Relaxed structures: Fm-3m Al(111) on Fd-3m Si(111)

13 cells of Al(111) on 7 of Si(111), with [4-1-3] along [2-31]; the film is strained by +0.2% and +0.2% in the plane and +0.0% along its normal. The learned potential PET-MAD placed the film on the substrate, for up to three pairs of terminations. DFT then relaxed up to 6 Å on each side of the interface, with the rest of the substrate held and the rest of the film rigid, and the same atoms of each slab alone.

The strained slab of Fm-3m Al(111) alone (Al78), relaxed in r2SCAN+rVV10:
78
Lattice="-1.9202 9.9774 0 -7.6806 -6.6516 0 0 0 25.6" pbc="T T F"
Al -4.999 -4.145 7.056
Al -7.805 -3.889 7.056
Al -3.374 -1.842 7.056
Al -6.181 -1.586 7.056
Al -1.75 0.46 7.056
Al -4.556 0.716 7.056
Al -7.362 0.972 7.056
Al -2.931 3.019 7.056
Al -5.738 3.274 7.056
Al -8.544 3.53 7.056
Al -1.306 5.321 7.056
Al -4.113 5.577 7.056
Al -2.488 7.879 7.056
Al -6.341 -3.201 9.381
Al -1.91 -1.154 9.381
Al -4.716 -0.898 9.381
Al -7.523 -0.642 9.381
Al -0.285 1.148 9.381
Al -3.092 1.404 9.381
Al -5.898 1.66 9.381
Al -8.704 1.916 9.381
Al -1.467 3.707 9.381
Al -4.273 3.962 9.381
Al -7.08 4.218 9.381
Al -2.649 6.265 9.381
Al -5.455 6.521 9.381
Al -6.486 -4.826 11.652
Al -4.861 -2.524 11.652
Al -7.667 -2.268 11.652
Al -3.236 -0.221 11.652
Al -6.043 0.035 11.652
Al -8.849 0.29 11.652
Al -1.611 2.081 11.652
Al -4.418 2.337 11.652
Al -7.224 2.593 11.652
Al -2.793 4.639 11.652
Al -5.599 4.895 11.652
Al -3.975 7.198 11.652
Al -2.35 9.5 11.652
Al -5.009 -4.144 13.948
Al -7.815 -3.888 13.948
Al -3.384 -1.841 13.948
Al -6.19 -1.586 13.948
Al -1.759 0.461 13.948
Al -4.566 0.717 13.948
Al -7.372 0.973 13.948
Al -2.941 3.019 13.948
Al -5.747 3.275 13.948
Al -8.554 3.531 13.948
Al -1.316 5.322 13.948
Al -4.122 5.578 13.948
Al -2.498 7.88 13.948
Al -6.334 -3.207 16.241
Al -1.903 -1.16 16.241
Al -4.709 -0.904 16.241
Al -7.516 -0.648 16.241
Al -0.278 1.143 16.241
Al -3.085 1.398 16.241
Al -5.891 1.654 16.241
Al -8.697 1.91 16.241
Al -1.46 3.701 16.241
Al -4.266 3.957 16.241
Al -7.073 4.212 16.241
Al -2.642 6.259 16.241
Al -5.448 6.515 16.241
Al -6.48 -4.832 18.556
Al -4.855 -2.53 18.556
Al -7.662 -2.274 18.556
Al -3.231 -0.227 18.556
Al -6.037 0.028 18.556
Al -8.843 0.284 18.556
Al -1.606 2.075 18.556
Al -4.412 2.331 18.556
Al -7.219 2.587 18.556
Al -2.788 4.633 18.556
Al -5.594 4.889 18.556
Al -3.969 7.192 18.556
Al -2.345 9.494 18.556
